Relaxed structures from a DFT study of these cases:
- the reaction Cu(CNCH3)* + CNCH3(g) → Cu(CNCH3)2* at a top Cu atom (originally bonded to 3 Cl) on CuCl(110)
- the reaction Cu(CNCH3)2* + Cl* → Cu vacancy + CuCl(CNCH3)2(g) at a top Cu atom (originally bonded to 3 Cl) on CuCl(110)
- the reaction Cu* + Cl* → Cu vacancy + CuCl(g) at a top Cu atom (originally bonded to 3 Cl) on CuCl(110)
- the reaction Cu* + Cl* + 2 CNCH3(g) → Cu vacancy + CuCl(CNCH3)2(g) at a top Cu atom (originally bonded to 3 Cl) on CuCl(110)
- the vacancy left by removing a top Cu atom (originally bonded to 3 Cl) and 1 Cl on CuCl(110)
- the etch reaction CuCl(s) + 2 CNCH3(g) → CuCl(CNCH3)2(g) of bulk CuCl (F-43m)
- a top Cu atom (originally bonded to 3 Cl) carrying 1 CNCH3 on CuCl(110)
- a top Cu atom (originally bonded to 3 Cl) carrying 2 CNCH3 on CuCl(110)

They can include metastable forms and reference structures, such as a clean host or a free molecule. Learned potentials proposed many of the starting structures, and made any amorphous part.

A slab (4 C, 40 Cl, 40 Cu, 6 H and 2 N atoms), relaxed in r2SCAN+rVV10 with the first 32 atoms held:
92
Lattice="13.0353 0 0 -4.3451 12.2898 0 0 0 27.5" pbc="T T F"
Cl 12.092 0.632 6
Cl 7.573 3.756 6.148
Cl -0.889 9.803 6.06
Cl 0.627 3.82 6.333
Cl 3.107 6.953 6.313
Cl 5.099 0.715 6.448
Cl 9.608 7.147 6.45
Cl 5.309 10.296 6.463
Cu 8.016 5.711 7.099
Cu 1.366 5.764 7.077
Cu 10.294 0.225 7.222
Cu 11.758 2.483 7.181
Cu 5.871 2.699 7.224
Cu 3.611 8.974 7.188
Cu -2.691 9.455 7.328
Cu -1.094 11.67 7.266
Cu 2.145 3.43 7.918
Cu 6.045 8.844 7.964
Cu 6.531 0.424 8.143
Cu -1.965 7.074 8.071
Cl 1.945 0.923 8.221
Cl 4.275 4.064 8.2
Cu 4.342 6.754 8.201
Cu 12.612 0.35 8.257
Cu 8.169 3.28 8.26
Cl 10.572 4.003 8.264
Cu -0.366 9.421 8.283
Cl 8.449 10.142 8.255
Cl 1.986 10.181 8.281
Cl 8.697 0.835 8.622
Cl 6.624 6.789 8.587
Cl 0.17 7.002 8.607
Cu 11.832 2.818 9.71
Cu 5.529 3.032 9.792
Cu 3.292 9.06 9.752
Cu -1.231 12.167 9.836
Cu -3.213 9.303 9.856
Cl 1.012 3.714 10.057
Cl 5.46 9.892 10.143
Cl 5.318 0.742 10.201
Cl 9.821 6.969 10.192
Cl 3.254 6.845 10.266
Cl 11.857 0.647 10.37
Cl 7.643 3.783 10.386
Cl -1.052 9.951 10.393
Cu 1.119 5.922 10.67
Cu 5.274 12.083 10.691
Cu 7.827 6.032 10.82
Cl 4.478 3.706 11.928
Cl 11.083 3.901 11.854
Cl 2.29 10.014 11.876
Cl 2.242 0.732 11.952
Cu 2.234 3.724 12.017
Cl 8.647 10.005 11.957
Cu 6.081 0.179 12.23
Cl -0.19 7.008 12.213
Cu 6.308 9.442 12.208
Cl 8.452 0.876 12.27
Cu 10.336 6.223 12.29
Cl 6.357 6.996 12.269
Cu 0.12 0.208 12.375
Cu 3.937 5.809 12.368
Cu 0.186 9.425 12.401
Cu 9.026 3.697 12.552
Cu -0.654 2.586 13.236
Cu 1.51 5.844 13.205
Cu -3.056 8.794 13.24
Cu 3.941 9.398 13.217
Cu 5.35 11.586 13.208
Cu -0.608 12.004 13.285
Cu 8.011 5.867 13.36
Cl 11.642 0.636 13.969
Cl 1.077 3.761 14.005
Cl 3.172 7.208 13.954
Cl 7.561 3.81 14.145
Cl -1.211 9.893 14.078
Cl 5.575 0.394 14.389
Cl 9.777 6.904 14.387
Cl 5.747 9.774 14.463
Cu 3.66 1.734 15.044
H 5.658 6.192 15.114
H 8.892 10.646 15.174
C 4.316 3.428 15.412
C 2.263 0.612 15.483
N 4.756 4.457 15.712
N -2.919 12.162 15.803
C 5.396 5.672 16.036
C -3.847 11.142 16.101
H 6.303 5.452 16.599
H 4.722 6.297 16.619
H 8.304 11.572 16.569
H -3.376 10.418 16.766

A slab (4 C, 40 Cl, 40 Cu, 6 H and 2 N atoms), relaxed in r2SCAN+rVV10 with the first 32 atoms held:
92
Lattice="13.0353 0 0 -4.3451 12.2898 0 0 0 27.5" pbc="T T F"
Cl 12.092 0.632 6
Cl 7.573 3.756 6.148
Cl -0.889 9.803 6.06
Cl 0.627 3.82 6.333
Cl 3.107 6.953 6.313
Cl 5.099 0.715 6.448
Cl 9.608 7.147 6.45
Cl 5.309 10.296 6.463
Cu 8.016 5.711 7.099
Cu 1.366 5.764 7.077
Cu 10.294 0.225 7.222
Cu 11.758 2.483 7.181
Cu 5.871 2.699 7.224
Cu 3.611 8.974 7.188
Cu -2.691 9.455 7.328
Cu -1.094 11.67 7.266
Cu 2.145 3.43 7.918
Cu 6.045 8.844 7.964
Cu 6.531 0.424 8.143
Cu -1.965 7.074 8.071
Cl 1.945 0.923 8.221
Cl 4.275 4.064 8.2
Cu 4.342 6.754 8.201
Cu 12.612 0.35 8.257
Cu 8.169 3.28 8.26
Cl 10.572 4.003 8.264
Cu -0.366 9.421 8.283
Cl 8.449 10.142 8.255
Cl 1.986 10.181 8.281
Cl 8.697 0.835 8.622
Cl 6.624 6.789 8.587
Cl 0.17 7.002 8.607
Cu 11.836 2.822 9.712
Cu 3.294 9.046 9.742
Cu 5.506 3.018 9.798
Cu -1.241 12.162 9.84
Cu -3.215 9.307 9.857
Cl 1.014 3.718 10.06
Cl 5.456 9.895 10.141
Cl 5.314 0.733 10.201
Cl 9.826 6.97 10.191
Cl 3.256 6.837 10.27
Cl 11.854 0.648 10.369
Cl 7.628 3.782 10.382
Cl -1.054 9.95 10.394
Cu 1.111 5.927 10.673
Cu 5.268 12.085 10.696
Cu 7.852 6.02 10.846
Cl 4.468 3.699 11.932
Cl 11.081 3.909 11.851
Cl 2.297 10.005 11.873
Cl 2.24 0.743 11.952
Cu 2.221 3.714 12.035
Cl 8.645 10.003 11.96
Cu 6.07 0.152 12.23
Cl -0.185 7.03 12.212
Cu 6.306 9.444 12.203
Cl 8.438 0.87 12.274
Cu 10.379 6.254 12.293
Cl 6.369 7.001 12.276
Cu 0.119 0.232 12.375
Cu 3.927 5.798 12.375
Cu 0.192 9.502 12.432
Cu 9.003 3.762 12.511
Cu -0.665 2.599 13.238
Cu 1.499 5.849 13.205
Cu 9.908 8.72 13.231
Cu 3.945 9.389 13.221
Cu 5.339 11.584 13.21
Cu -0.617 11.985 13.287
Cu 8.058 5.941 13.382
Cl 11.636 0.644 13.964
Cl 1.064 3.772 14.018
Cl 3.173 7.204 13.955
Cl 7.567 3.863 14.133
Cl -1.266 9.889 14.063
Cl 5.561 0.407 14.387
Cl 9.855 6.869 14.437
Cl 5.752 9.777 14.464
Cu 3.655 1.739 15.046
H 5.663 6.194 15.12
H 8.883 10.663 15.163
C 4.309 3.435 15.415
C 2.253 0.621 15.486
N 4.752 4.463 15.715
N -2.928 12.171 15.806
C 5.392 5.677 16.042
C -3.853 11.146 16.096
H 6.293 5.457 16.613
H 4.713 6.305 16.617
H 8.299 11.568 16.574
H -3.377 10.414 16.749

A slab (4 C, 40 Cl, 40 Cu, 6 H and 2 N atoms), relaxed in r2SCAN+rVV10 with the first 32 atoms held:
92
Lattice="13.0353 0 0 -4.3451 12.2898 0 0 0 27.5" pbc="T T F"
Cl 12.092 0.632 6
Cl 7.573 3.756 6.148
Cl -0.889 9.803 6.06
Cl 0.627 3.82 6.333
Cl 3.107 6.953 6.313
Cl 5.099 0.715 6.448
Cl 9.608 7.147 6.45
Cl 5.309 10.296 6.463
Cu 8.016 5.711 7.099
Cu 1.366 5.764 7.077
Cu 10.294 0.225 7.222
Cu 11.758 2.483 7.181
Cu 5.871 2.699 7.224
Cu 3.611 8.974 7.188
Cu -2.691 9.455 7.328
Cu -1.094 11.67 7.266
Cu 2.145 3.43 7.918
Cu 6.045 8.844 7.964
Cu 6.531 0.424 8.143
Cu -1.965 7.074 8.071
Cl 1.945 0.923 8.221
Cl 4.275 4.064 8.2
Cu 4.342 6.754 8.201
Cu 12.612 0.35 8.257
Cu 8.169 3.28 8.26
Cl 10.572 4.003 8.264
Cu -0.366 9.421 8.283
Cl 8.449 10.142 8.255
Cl 1.986 10.181 8.281
Cl 8.697 0.835 8.622
Cl 6.624 6.789 8.587
Cl 0.17 7.002 8.607
Cu 11.819 2.784 9.689
Cu 5.547 3.015 9.774
Cu 3.244 9.096 9.811
Cu -1.243 12.151 9.841
Cu -3.193 9.323 9.853
Cl 0.994 3.707 10.051
Cl 5.448 9.887 10.138
Cl 5.317 0.737 10.217
Cl 9.832 6.983 10.196
Cl 3.269 6.856 10.267
Cl 11.846 0.63 10.365
Cl 7.64 3.803 10.381
Cl -1.034 9.945 10.401
Cu 1.168 5.922 10.626
Cu 5.238 12.055 10.714
Cu 7.832 6.065 10.798
Cl 11.048 3.812 11.847
Cl 2.206 0.765 11.919
Cl 4.518 3.715 11.933
Cl 2.225 9.997 11.889
Cl 8.633 10.006 11.936
Cu 2.299 3.72 11.951
Cl -0.195 6.877 12.224
Cu 6.282 9.458 12.214
Cu 0.095 0.138 12.347
Cu 5.947 0.428 12.296
Cl 8.507 0.944 12.276
Cu 10.314 6.009 12.252
Cl 6.344 6.992 12.254
Cu 4.043 5.847 12.364
Cu 0.147 9.144 12.368
Cu 8.971 3.604 12.562
Cu -0.738 2.48 13.208
Cu 1.623 5.847 13.152
Cu -2.83 9.107 13.245
Cu 3.895 9.461 13.205
Cu 5.339 11.609 13.224
Cu 8.03 5.843 13.348
Cu 3.556 0.256 13.705
Cl 1.024 3.725 13.917
Cl 11.691 0.543 14.038
Cl 3.213 7.19 13.982
Cl -1.028 10.129 14.025
Cl 7.533 3.844 14.178
Cl 9.748 7.101 14.169
Cl 5.655 0.493 14.428
Cl 5.699 9.763 14.456
Cu 2.96 2.465 14.84
C 2.213 0.788 15.207
H 5.798 6.376 15.227
H 9.109 10.634 15.28
C 4.088 3.824 15.39
N 1.514 0.011 15.736
N 4.748 4.704 15.751
C 5.566 5.793 16.119
C -3.574 11.181 16.159
H 6.488 5.415 16.558
H 8.599 11.509 16.739
H 5.028 6.42 16.829
H -2.937 10.533 16.761

A slab (4 C, 40 Cl, 40 Cu, 6 H and 2 N atoms), relaxed in r2SCAN+rVV10 with the first 32 atoms held:
92
Lattice="13.0353 0 0 -4.3451 12.2898 0 0 0 27.5" pbc="T T F"
Cl 12.092 0.632 6
Cl 7.573 3.756 6.148
Cl -0.889 9.803 6.06
Cl 0.627 3.82 6.333
Cl 3.107 6.953 6.313
Cl 5.099 0.715 6.448
Cl 9.608 7.147 6.45
Cl 5.309 10.296 6.463
Cu 8.016 5.711 7.099
Cu 1.366 5.764 7.077
Cu 10.294 0.225 7.222
Cu 11.758 2.483 7.181
Cu 5.871 2.699 7.224
Cu 3.611 8.974 7.188
Cu -2.691 9.455 7.328
Cu -1.094 11.67 7.266
Cu 2.145 3.43 7.918
Cu 6.045 8.844 7.964
Cu 6.531 0.424 8.143
Cu -1.965 7.074 8.071
Cl 1.945 0.923 8.221
Cl 4.275 4.064 8.2
Cu 4.342 6.754 8.201
Cu 12.612 0.35 8.257
Cu 8.169 3.28 8.26
Cl 10.572 4.003 8.264
Cu -0.366 9.421 8.283
Cl 8.449 10.142 8.255
Cl 1.986 10.181 8.281
Cl 8.697 0.835 8.622
Cl 6.624 6.789 8.587
Cl 0.17 7.002 8.607
Cu 11.832 2.821 9.712
Cu 3.289 9.045 9.744
Cu 5.526 3.034 9.796
Cu -1.233 12.16 9.833
Cu -3.212 9.302 9.854
Cl 1.011 3.716 10.055
Cl 5.458 9.888 10.143
Cl 5.317 0.743 10.199
Cl 9.818 6.964 10.19
Cl 3.258 6.836 10.27
Cl 11.859 0.646 10.369
Cl 7.64 3.792 10.382
Cl -1.052 9.948 10.394
Cu 1.115 5.925 10.667
Cu 5.277 12.08 10.686
Cu 7.81 6.047 10.815
Cl 4.478 3.702 11.934
Cl 11.079 3.899 11.858
Cl 2.289 10.011 11.87
Cl 2.249 0.73 11.95
Cu 2.233 3.73 12.011
Cl 8.648 9.997 11.96
Cu 6.071 0.169 12.227
Cl -0.188 7.014 12.213
Cu 6.309 9.441 12.206
Cl 8.45 0.876 12.261
Cu 10.333 6.227 12.286
Cl 6.352 6.993 12.281
Cu 0.126 0.222 12.367
Cu 3.95 5.806 12.386
Cu 0.183 9.458 12.415
Cu 9.009 3.674 12.524
Cu -0.646 2.594 13.239
Cu 1.51 5.846 13.199
Cu -3.092 8.747 13.243
Cu 3.943 9.409 13.212
Cu 5.354 11.591 13.202
Cu -0.609 11.98 13.284
Cu 8.007 5.848 13.353
Cl 11.646 0.639 13.96
Cl 1.087 3.764 14.008
Cl 3.169 7.217 13.95
Cl 7.555 3.788 14.13
Cl -1.243 9.877 14.075
Cl 5.577 0.378 14.388
Cl 9.781 6.864 14.399
Cl 5.746 9.782 14.461
Cu 3.679 1.728 15.038
H 8.91 10.641 15.181
C 2.265 0.621 15.47
C 4.341 3.41 15.454
H 5.065 6.434 15.583
N 4.783 4.421 15.808
N -2.921 12.178 15.794
H 6.5 5.491 16.07
C -3.85 11.162 16.101
C 5.425 5.613 16.204
H 8.29 11.599 16.541
H -3.388 10.458 16.792
H 5.195 5.817 17.249

A slab (4 C, 40 Cl, 40 Cu, 6 H and 2 N atoms), relaxed in r2SCAN+rVV10 with the first 32 atoms held:
92
Lattice="13.0353 0 0 -4.3451 12.2898 0 0 0 27.5" pbc="T T F"
Cl 12.092 0.632 6
Cl 7.573 3.756 6.148
Cl -0.889 9.803 6.06
Cl 0.627 3.82 6.333
Cl 3.107 6.953 6.313
Cl 5.099 0.715 6.448
Cl 9.608 7.147 6.45
Cl 5.309 10.296 6.463
Cu 8.016 5.711 7.099
Cu 1.366 5.764 7.077
Cu 10.294 0.225 7.222
Cu 11.758 2.483 7.181
Cu 5.871 2.699 7.224
Cu 3.611 8.974 7.188
Cu -2.691 9.455 7.328
Cu -1.094 11.67 7.266
Cu 2.145 3.43 7.918
Cu 6.045 8.844 7.964
Cu 6.531 0.424 8.143
Cu -1.965 7.074 8.071
Cl 1.945 0.923 8.221
Cl 4.275 4.064 8.2
Cu 4.342 6.754 8.201
Cu 12.612 0.35 8.257
Cu 8.169 3.28 8.26
Cl 10.572 4.003 8.264
Cu -0.366 9.421 8.283
Cl 8.449 10.142 8.255
Cl 1.986 10.181 8.281
Cl 8.697 0.835 8.622
Cl 6.624 6.789 8.587
Cl 0.17 7.002 8.607
Cu 11.776 2.763 9.699
Cu 3.23 9.004 9.741
Cu 3.257 0.067 9.849
Cu 5.442 2.948 9.805
Cu 9.796 9.149 9.793
Cl 0.97 3.725 10.05
Cl 9.85 6.886 10.202
Cl 5.369 9.907 10.154
Cl 5.44 0.687 10.272
Cl 3.246 6.816 10.269
Cl 11.988 0.644 10.408
Cl 7.586 3.793 10.365
Cl -1.129 10.028 10.356
Cu 1.112 5.929 10.658
Cu 5.505 12.106 10.654
Cu 7.847 6.028 10.886
Cl 2.264 0.848 11.938
Cl 4.444 3.711 11.901
Cl 11.013 3.792 11.929
Cl 2.083 9.839 11.878
Cl 8.578 9.825 11.865
Cu 2.211 3.76 11.995
Cl 8.589 0.971 12.151
Cl -0.234 6.95 12.233
Cl 6.283 6.989 12.224
Cu 6.128 9.416 12.197
Cu 10.369 6.014 12.341
Cu 2.229 12.14 12.281
Cu 4.016 5.836 12.388
Cu -0.243 9.323 12.362
Cu 8.86 3.858 12.474
Cu -3.797 11.886 12.666
Cu 1.561 5.88 13.181
Cu -0.624 2.507 13.273
Cu -2.778 9.538 13.281
Cu -1.203 11.623 13.277
Cu 5.085 11.589 13.273
Cu 8.034 6.029 13.459
Cu 3.358 9.549 13.779
Cl 11.902 0.479 13.936
Cl 5.2 0.486 13.979
Cl 1.051 3.793 13.991
Cl 3.214 7.145 14.048
Cl 7.421 3.989 14.125
Cl 9.746 7.285 14.12
Cl 5.649 9.779 14.358
Cl -0.941 9.794 14.513
Cu 2.751 11.761 14.835
H 10.244 3.064 15.061
C 2.338 10.002 15.446
C 8.329 0.718 15.474
N 9.081 1.547 15.778
C 9.977 2.609 16.018
H 1.071 7.382 16.22
N 1.83 9.277 16.214
H 10.873 2.226 16.505
H 9.487 3.358 16.639
C 1.179 8.233 16.898
H 0.192 8.57 17.218
H 1.768 7.936 17.766

A slab (4 C, 40 Cl, 40 Cu, 6 H and 2 N atoms), relaxed in r2SCAN+rVV10 with the first 32 atoms held:
92
Lattice="13.0353 0 0 -4.3451 12.2898 0 0 0 27.5" pbc="T T F"
Cl 12.092 0.632 6
Cl 7.573 3.756 6.148
Cl -0.889 9.803 6.06
Cl 0.627 3.82 6.333
Cl 3.107 6.953 6.313
Cl 5.099 0.715 6.448
Cl 9.608 7.147 6.45
Cl 5.309 10.296 6.463
Cu 8.016 5.711 7.099
Cu 1.366 5.764 7.077
Cu 10.294 0.225 7.222
Cu 11.758 2.483 7.181
Cu 5.871 2.699 7.224
Cu 3.611 8.974 7.188
Cu -2.691 9.455 7.328
Cu -1.094 11.67 7.266
Cu 2.145 3.43 7.918
Cu 6.045 8.844 7.964
Cu 6.531 0.424 8.143
Cu -1.965 7.074 8.071
Cl 1.945 0.923 8.221
Cl 4.275 4.064 8.2
Cu 4.342 6.754 8.201
Cu 12.612 0.35 8.257
Cu 8.169 3.28 8.26
Cl 10.572 4.003 8.264
Cu -0.366 9.421 8.283
Cl 8.449 10.142 8.255
Cl 1.986 10.181 8.281
Cl 8.697 0.835 8.622
Cl 6.624 6.789 8.587
Cl 0.17 7.002 8.607
Cu 3.475 0.475 9.748
Cu 11.773 2.782 9.718
Cu 5.328 2.785 9.752
Cu 3.257 9.062 9.75
Cu -3.182 9.233 9.816
Cl 0.953 3.747 10.038
Cl 9.854 6.945 10.208
Cl 5.419 9.864 10.179
Cl 3.246 6.858 10.266
Cl -1.09 10.112 10.333
Cl 5.572 0.631 10.383
Cl 11.915 0.632 10.399
Cl 7.543 3.774 10.355
Cu 1.115 5.959 10.648
Cu 7.874 5.981 10.851
Cu 5.519 11.906 11.046
Cl 2.236 0.932 11.883
Cl 4.441 3.712 11.864
Cl 10.974 3.758 11.913
Cl 8.596 9.936 11.871
Cu 2.216 3.849 11.969
Cl 2.163 9.842 12.015
Cl 8.594 0.942 12.247
Cl 6.334 7.013 12.185
Cu 4.11 5.861 12.337
Cu 10.253 5.919 12.287
Cl -0.204 6.975 12.254
Cu -0.306 9.306 12.305
Cu 6.13 9.615 12.294
Cu -4.106 12.262 12.388
Cu 8.785 3.724 12.458
Cu -1.667 11.477 13.027
Cu 2.455 11.887 12.985
Cu 1.651 5.971 13.153
Cu -0.683 2.515 13.306
Cu -2.859 9.265 13.264
Cu 7.951 5.948 13.425
Cu 3.811 9.522 13.509
Cu 5.196 11.769 13.76
Cl 1.007 3.859 13.932
Cl 11.845 0.511 14.038
C 5.648 0.627 13.984
Cl 3.346 7.113 14.05
Cl 9.751 7.165 14.125
Cl 7.465 3.93 14.206
Cl -1.017 9.978 14.415
N 4.985 1.405 14.532
Cl 5.832 9.65 14.5
H 3.202 2.383 14.802
H 4.67 3.394 14.832
C 4.24 2.439 15.136
H 0.114 7.374 15.315
Cu 3.093 11.136 15.449
Cl 8.732 0.488 15.79
C 2.063 9.696 15.797
N 1.425 8.762 16.055
H 4.29 2.333 16.22
C 0.651 7.597 16.24
H 1.31 6.765 16.486
H -0.066 7.758 17.045

A molecule (4 C, 1 Cl, 1 Cu, 6 H and 2 N atoms), relaxed in r2SCAN+rVV10:
14
pbc="F F F"
Cu 0.406 -0.955 -0.25
Cl 1.237 -2.905 -0.747
C -1.286 -0.665 -0.917
N -2.355 -0.55 -1.368
C -3.641 -0.472 -1.937
H -3.735 0.45 -2.511
H -4.391 -0.476 -1.147
H -3.807 -1.325 -2.594
C 1.529 0.097 0.763
N 2.291 0.704 1.403
C 3.251 1.389 2.174
H 4.205 0.864 2.129
H 3.378 2.401 1.79
H 2.919 1.441 3.211
